Relaxed surfaces of Al14Mn12Pb3 (P4/mmm)

Miller indices refer to the conventional cell with roughly a = 3.9 Å, c = 30.5 Å. A slab's termination, or an adsorbate's site, needn't be the most stable one. Unless it was free, the lattice is the bulk crystal's, which may come from another functional.

A (201) slab (84 Al, 72 Mn and 18 Pb atoms, net moment 0.3 μB), relaxed in r2SCAN with the first 63 atoms held:
174
Lattice="3.9198 0 0 0 61.113 0 0 0 26.0176" pbc="T T F"
Al 0 10.347 10.833
Al 1.96 40.903 10.833
Pb 0 43.255 10.984
Pb 1.96 14.838 11.122
Pb 0 47.534 11.259
Al 0 19.33 11.41
Al 1.96 49.886 11.41
Mn 1.96 21.067 11.522
Mn 0 51.66 11.524
Al 0 22.867 11.638
Al 1.96 53.423 11.638
Mn 1.96 24.658 11.753
Mn 0 55.211 11.753
Al 0 26.455 11.868
Al 1.96 57.011 11.868
Mn 1.96 28.259 11.984
Mn 0 58.814 11.984
Al 0 30.054 12.1
Al 1.96 60.61 12.1
Mn 0 1.293 12.215
Mn 1.96 31.848 12.215
Al 1.96 3.096 12.331
Al 0 33.653 12.331
Mn 0 4.896 12.447
Mn 1.96 35.449 12.446
Al 1.96 6.684 12.562
Al 0 37.241 12.562
Mn 0 8.448 12.675
Mn 1.96 39.04 12.677
Al 1.96 10.221 12.789
Al 0 40.778 12.789
Pb 0 12.573 12.94
Pb 1.96 45.269 13.078
Pb 0 16.852 13.215
Al 1.96 19.204 13.366
Al 0 49.76 13.366
Mn 0 20.978 13.48
Mn 1.96 51.498 13.478
Al 1.96 22.741 13.594
Al 0 53.297 13.594
Mn 0 24.529 13.708
Mn 1.96 55.089 13.709
Al 1.96 26.329 13.824
Al 0 56.885 13.824
Mn 0 28.132 13.94
Mn 1.96 58.69 13.94
Al 1.96 29.928 14.055
Al 0 60.484 14.055
Mn 1.96 1.166 14.171
Mn 0 31.724 14.171
Al 0 2.971 14.287
Al 1.96 33.527 14.287
Mn 1.96 4.767 14.402
Mn 0 35.327 14.402
Al 0 6.558 14.517
Al 1.96 37.115 14.517
Mn 1.96 8.358 14.633
Mn 0 38.878 14.631
Al 0 10.095 14.745
Al 1.96 40.652 14.745
Pb 0 43.004 14.896
Pb 1.96 14.587 15.033
Pb 0 47.283 15.171
Al 0 19.699 7.46
Mn 0 51.902 7.537
Mn 1.96 21.39 7.564
Pb 0 47.78 7.614
Al 1.96 50.051 7.56
Al 0 23.137 7.665
Al 1.96 53.695 7.674
Mn 1.96 24.916 7.756
Mn 0 55.476 7.759
Pb 1.96 15.022 7.871
Al 0 26.704 7.928
Al 1.96 57.253 7.927
Mn 1.96 28.508 7.994
Mn 0 59.063 7.999
Al 0 30.308 8.147
Al 1.96 60.865 8.149
Mn 0 1.556 8.229
Mn 1.96 32.116 8.225
Al 1.96 3.361 8.392
Al 0 33.917 8.393
Mn 1.96 35.724 8.449
Mn 0 5.16 8.458
Al 1.96 6.941 8.607
Al 0 37.519 8.602
Mn 0 8.681 8.725
Al 1.96 10.423 8.844
Mn 1.96 39.294 8.756
Al 0 41.004 8.887
Pb 0 12.663 9.062
Pb 0 17.232 9.3
Al 1.96 19.538 9.398
Pb 1.96 45.54 9.461
Al 0 50.04 9.46
Mn 0 21.294 9.58
Mn 1.96 51.78 9.55
Al 0 53.559 9.648
Al 1.96 23.019 9.661
Mn 0 24.782 9.774
Mn 1.96 55.327 9.776
Al 1.96 26.574 9.885
Al 0 57.129 9.886
Mn 0 28.383 10.007
Mn 1.96 58.939 10.006
Al 1.96 30.182 10.109
Al 0 60.739 10.113
Mn 1.96 1.423 10.236
Mn 0 31.981 10.236
Al 0 3.232 10.348
Al 1.96 33.794 10.346
Mn 1.96 5.03 10.473
Mn 0 35.589 10.467
Al 0 6.808 10.587
Al 1.96 37.358 10.584
Mn 1.96 8.6 10.715
Mn 0 39.099 10.734
Al 0 19.103 15.329
Mn 1.96 20.851 15.449
Al 1.96 49.645 15.358
Mn 0 51.443 15.425
Al 0 22.627 15.583
Al 1.96 53.182 15.572
Mn 1.96 24.393 15.686
Mn 0 54.951 15.687
Al 0 26.192 15.808
Al 1.96 56.744 15.808
Mn 1.96 27.997 15.918
Mn 0 58.556 15.919
Al 0 29.799 16.042
Al 1.96 60.357 16.047
Mn 1.96 31.602 16.149
Mn 0 1.045 16.152
Al 1.96 2.855 16.275
Al 0 33.41 16.27
Mn 0 4.648 16.386
Mn 1.96 35.211 16.38
Al 1.96 6.421 16.491
Al 0 36.979 16.508
Mn 0 8.172 16.562
Mn 1.96 38.758 16.605
Al 1.96 9.972 16.712
Al 0 40.498 16.695
Pb 1.96 44.999 16.696
Pb 0 12.279 16.764
Pb 0 16.682 16.993
Al 1.96 18.912 17.224
Al 0 49.55 17.291
Mn 1.96 51.26 17.417
Mn 0 20.72 17.451
Al 1.96 22.5 17.559
Al 0 53.028 17.557
Mn 0 24.28 17.709
Mn 1.96 54.817 17.705
Al 1.96 26.068 17.768
Al 0 56.62 17.763
Mn 0 27.869 17.925
Mn 1.96 58.422 17.93
Al 1.96 29.674 18.004
Al 0 60.231 18.008
Mn 1.96 0.92 18.163
Al 0 2.728 18.229
Mn 0 31.474 18.155
Al 1.96 33.284 18.229
Mn 1.96 4.533 18.397
Mn 0 35.062 18.397
Al 0 6.331 18.48
Al 1.96 36.843 18.482
Pb 0 42.757 18.544
Mn 1.96 8.104 18.556
Al 0 9.814 18.647
Mn 0 38.636 18.619
Al 1.96 40.486 18.596

A (201) slab (84 Al, 72 Mn and 18 Pb atoms, net moment 0.1 μB), relaxed in r2SCAN with the first 74 atoms held:
174
Lattice="3.9198 0 0 0 61.113 0 0 0 27.6847" pbc="T T F"
Mn 0 24.78 11.464
Mn 1.96 55.341 11.464
Al 1.96 26.58 11.58
Al 0 57.137 11.58
Mn 0 28.383 11.696
Mn 1.96 58.942 11.696
Al 1.96 30.179 11.811
Al 0 60.736 11.811
Mn 1.96 1.417 11.926
Mn 0 31.975 11.926
Al 0 3.222 12.042
Al 1.96 33.778 12.042
Mn 1.96 5.018 12.158
Mn 0 35.578 12.158
Al 0 6.81 12.273
Al 1.96 37.366 12.273
Mn 1.96 8.609 12.389
Mn 0 39.13 12.386
Al 0 10.347 12.5
Al 1.96 40.903 12.5
Pb 0 43.255 12.651
Pb 1.96 14.838 12.789
Pb 0 47.534 12.926
Al 0 19.33 13.078
Al 1.96 49.886 13.078
Mn 1.96 21.067 13.189
Mn 0 51.66 13.192
Al 0 22.867 13.305
Al 1.96 53.423 13.305
Mn 1.96 24.658 13.42
Mn 0 55.211 13.42
Al 0 26.455 13.535
Al 1.96 57.011 13.535
Mn 1.96 28.259 13.651
Mn 0 58.814 13.651
Al 0 30.054 13.767
Al 1.96 60.61 13.767
Mn 0 1.293 13.882
Mn 1.96 31.848 13.882
Al 1.96 3.096 13.998
Al 0 33.653 13.998
Mn 0 4.896 14.114
Mn 1.96 35.449 14.114
Al 1.96 6.684 14.229
Al 0 37.241 14.229
Mn 0 8.448 14.342
Mn 1.96 39.04 14.344
Al 1.96 10.221 14.456
Al 0 40.778 14.456
Pb 0 12.573 14.607
Pb 1.96 45.269 14.745
Pb 0 16.852 14.882
Al 1.96 19.204 15.033
Al 0 49.76 15.033
Mn 0 20.978 15.147
Mn 1.96 51.498 15.145
Al 1.96 22.741 15.261
Al 0 53.297 15.261
Mn 0 24.529 15.376
Mn 1.96 55.089 15.376
Al 1.96 26.329 15.491
Al 0 56.885 15.491
Mn 0 28.132 15.607
Mn 1.96 58.69 15.607
Al 1.96 29.928 15.723
Al 0 60.484 15.723
Mn 1.96 1.166 15.838
Mn 0 31.724 15.838
Al 0 2.971 15.954
Al 1.96 33.527 15.954
Mn 1.96 4.767 16.069
Mn 0 35.327 16.07
Al 0 6.558 16.185
Al 1.96 37.115 16.185
Al 0 50.308 7.238
Mn 1.96 52.007 7.325
Al 0 53.777 7.391
Mn 1.96 55.576 7.463
Al 0 57.381 7.637
Mn 1.96 59.189 7.7
Mn 1.96 1.684 7.936
Al 0 60.99 7.859
Al 0 3.481 8.104
Mn 1.96 5.273 8.159
Al 0 7.046 8.297
Mn 1.96 8.789 8.415
Al 0 10.479 8.53
Al 0 19.706 9.124
Mn 1.96 21.401 9.225
Pb 0 47.819 9.158
Al 1.96 50.139 9.167
Al 0 23.15 9.34
Mn 0 51.951 9.32
Mn 1.96 24.927 9.441
Al 1.96 53.695 9.38
Pb 1.96 15.054 9.513
Mn 0 55.462 9.481
Al 0 26.707 9.62
Al 1.96 57.253 9.591
Mn 1.96 28.509 9.687
Mn 0 59.062 9.716
Al 0 30.305 9.839
Al 1.96 60.863 9.82
Mn 1.96 32.108 9.915
Mn 0 1.549 9.951
Al 1.96 3.359 10.06
Al 0 33.909 10.084
Mn 1.96 35.714 10.143
Mn 0 5.148 10.182
Al 1.96 6.91 10.292
Al 0 37.506 10.287
Mn 0 8.63 10.434
Mn 1.96 39.292 10.416
Al 1.96 10.392 10.47
Al 0 41.018 10.544
Pb 0 12.689 10.665
Pb 0 17.242 10.962
Al 1.96 19.545 11.058
Pb 1.96 45.572 11.099
Al 0 50.024 11.112
Mn 0 21.297 11.248
Al 1.96 23.02 11.331
Mn 1.96 51.773 11.266
Al 0 53.572 11.36
Mn 1.96 8.328 16.307
Mn 0 38.849 16.282
Al 0 10.071 16.415
Al 1.96 40.577 16.431
Pb 0 42.945 16.634
Pb 1.96 14.595 16.653
Pb 0 47.386 16.814
Al 0 19.106 16.998
Al 1.96 49.64 16.997
Mn 1.96 20.852 17.117
Mn 0 51.415 17.141
Al 0 22.626 17.25
Al 1.96 53.174 17.239
Mn 1.96 24.393 17.35
Mn 0 54.959 17.386
Al 0 26.193 17.473
Al 1.96 56.755 17.453
Mn 1.96 27.998 17.583
Mn 0 58.559 17.615
Al 0 29.799 17.708
Al 1.96 60.357 17.694
Mn 0 1.04 17.846
Mn 1.96 31.6 17.815
Al 1.96 2.846 17.918
Al 0 33.408 17.937
Mn 1.96 35.207 18.047
Mn 0 4.627 18.081
Al 1.96 6.406 18.165
Al 0 36.964 18.18
Mn 0 8.184 18.31
Al 1.96 10.018 18.318
Mn 1.96 38.719 18.284
Pb 1.96 45.028 18.282
Pb 0 12.266 18.354
Al 0 40.441 18.373
Pb 0 16.681 18.644
Al 1.96 18.912 18.896
Mn 0 20.725 19.128
Al 1.96 22.505 19.225
Mn 0 24.283 19.375
Al 1.96 26.067 19.433
Mn 0 27.869 19.592
Al 1.96 29.673 19.671
Mn 0 31.471 19.823
Al 1.96 33.278 19.897
Mn 0 35.048 20.071
Al 1.96 36.821 20.162
Pb 0 42.743 20.17
Mn 0 38.606 20.305
Al 1.96 40.455 20.27

A (100) slab (84 Al, 72 Mn and 18 Pb atoms), relaxed in r2SCAN with the first 86 atoms held:
174
Lattice="3.9198 0 0 0 60.9871 0 0 0 26.1793" pbc="T T F"
Al 0 0 11.13
Mn 1.96 1.798 11.13
Al 0 3.606 11.13
Mn 1.96 5.406 11.13
Al 0 7.202 11.13
Mn 1.96 9.005 11.13
Al 0 10.746 11.13
Pb 1.96 15.247 11.13
Al 0 19.747 11.13
Mn 1.96 21.489 11.13
Al 0 23.292 11.13
Mn 1.96 25.087 11.13
Al 0 26.887 11.13
Mn 1.96 28.696 11.13
Al 0 30.494 11.13
Mn 1.96 32.292 11.13
Al 0 34.1 11.13
Mn 1.96 35.9 11.13
Al 0 37.695 11.13
Mn 1.96 39.499 11.13
Al 0 41.24 11.13
Pb 1.96 45.74 11.13
Al 0 50.241 11.13
Mn 1.96 51.982 11.13
Al 0 53.785 11.13
Mn 1.96 55.581 11.13
Al 0 57.381 11.13
Mn 1.96 59.189 11.13
Al 1.96 0 13.09
Mn 0 1.8 13.09
Al 1.96 3.606 13.09
Mn 0 5.41 13.09
Al 1.96 7.202 13.09
Mn 0 8.969 13.09
Al 1.96 10.746 13.09
Pb 0 13.103 13.09
Pb 0 17.391 13.09
Al 1.96 19.747 13.09
Mn 0 21.525 13.09
Al 1.96 23.292 13.09
Mn 0 25.084 13.09
Al 1.96 26.887 13.09
Mn 0 28.694 13.09
Al 1.96 30.494 13.09
Mn 0 32.293 13.09
Al 1.96 34.1 13.09
Mn 0 35.904 13.09
Al 1.96 37.695 13.09
Mn 0 39.462 13.09
Al 1.96 41.24 13.09
Pb 0 43.596 13.09
Pb 0 47.885 13.09
Al 1.96 50.241 13.09
Mn 0 52.018 13.09
Al 1.96 53.785 13.09
Mn 0 55.577 13.09
Al 1.96 57.381 13.09
Mn 0 59.188 13.09
Al 0 0 15.05
Mn 1.96 1.798 15.05
Al 0 3.606 15.05
Mn 1.96 5.406 15.05
Al 0 7.202 15.05
Mn 1.96 9.005 15.05
Al 0 10.746 15.05
Pb 1.96 15.247 15.05
Al 0 19.747 15.05
Mn 1.96 21.489 15.05
Al 0 23.292 15.05
Mn 1.96 25.087 15.05
Al 0 26.887 15.05
Mn 1.96 28.696 15.05
Al 0 30.494 15.05
Mn 1.96 32.292 15.05
Al 0 34.1 15.05
Mn 1.96 35.9 15.05
Al 0 37.695 15.05
Mn 1.96 39.499 15.05
Al 0 41.24 15.05
Pb 1.96 45.74 15.05
Al 0 50.241 15.05
Mn 1.96 51.982 15.05
Al 0 53.785 15.05
Mn 1.96 55.581 15.05
Al 0 57.381 15.05
Mn 1.96 59.189 15.05
Mn 1.96 1.81 7.13
Mn 1.96 5.43 7.128
Mn 1.96 25.064 7.128
Mn 1.96 28.684 7.13
Mn 1.96 32.301 7.132
Mn 1.96 35.898 7.125
Al 0 37.676 7.148
Al 0 53.805 7.148
Mn 1.96 55.582 7.125
Mn 1.96 59.18 7.132
Al 0 0.001 7.17
Al 0 3.618 7.182
Al 0 7.229 7.162
Mn 1.96 9.003 7.195
Al 0 10.718 7.219
Al 0 19.775 7.219
Mn 1.96 21.49 7.195
Al 0 23.264 7.162
Al 0 26.875 7.182
Al 0 30.493 7.17
Al 0 34.106 7.183
Mn 1.96 39.424 7.153
Al 0 41.121 7.161
Al 0 50.36 7.161
Mn 1.96 52.057 7.153
Al 0 57.375 7.183
Pb 1.96 45.74 7.847
Al 1.96 0.001 9.135
Mn 0 1.804 9.146
Al 1.96 3.619 9.139
Mn 0 5.416 9.144
Mn 0 25.077 9.144
Al 1.96 26.875 9.139
Mn 0 28.689 9.146
Al 1.96 30.493 9.135
Mn 0 32.296 9.149
Al 1.96 34.109 9.143
Mn 0 35.903 9.15
Al 1.96 37.668 9.147
Al 1.96 41.156 9.102
Al 1.96 50.325 9.102
Al 1.96 53.813 9.147
Mn 0 55.578 9.15
Al 1.96 57.371 9.143
Mn 0 59.185 9.149
Al 1.96 7.192 9.151
Mn 0 8.943 9.194
Al 1.96 10.746 9.156
Al 1.96 19.747 9.156
Mn 0 21.55 9.194
Al 1.96 23.302 9.151
Mn 0 39.394 9.177
Pb 0 43.461 9.156
Pb 0 48.02 9.156
Mn 0 52.087 9.177
Pb 0 13.054 9.262
Pb 0 17.439 9.262
Pb 0 43.533 16.877
Pb 0 47.948 16.877
Al 1.96 0.001 17.024
Al 1.96 3.61 17.015
Al 1.96 7.194 17.032
Mn 0 8.938 17.047
Al 1.96 10.69 17.045
Pb 0 12.942 16.961
Pb 0 17.552 16.961
Al 1.96 19.804 17.045
Mn 0 21.555 17.047
Al 1.96 23.3 17.032
Al 1.96 26.884 17.015
Al 1.96 30.493 17.024
Al 1.96 34.103 17.017
Al 1.96 37.683 17.027
Al 1.96 41.295 16.959
Al 1.96 50.185 16.959
Al 1.96 53.797 17.027
Al 1.96 57.378 17.017
Mn 0 1.801 17.06
Mn 0 5.408 17.063
Mn 0 25.086 17.063
Mn 0 28.692 17.06
Mn 0 32.296 17.06
Mn 0 35.896 17.063
Mn 0 39.468 17.057
Mn 0 52.013 17.057
Mn 0 55.585 17.063
Mn 0 59.185 17.06
Pb 1.96 15.247 18.274
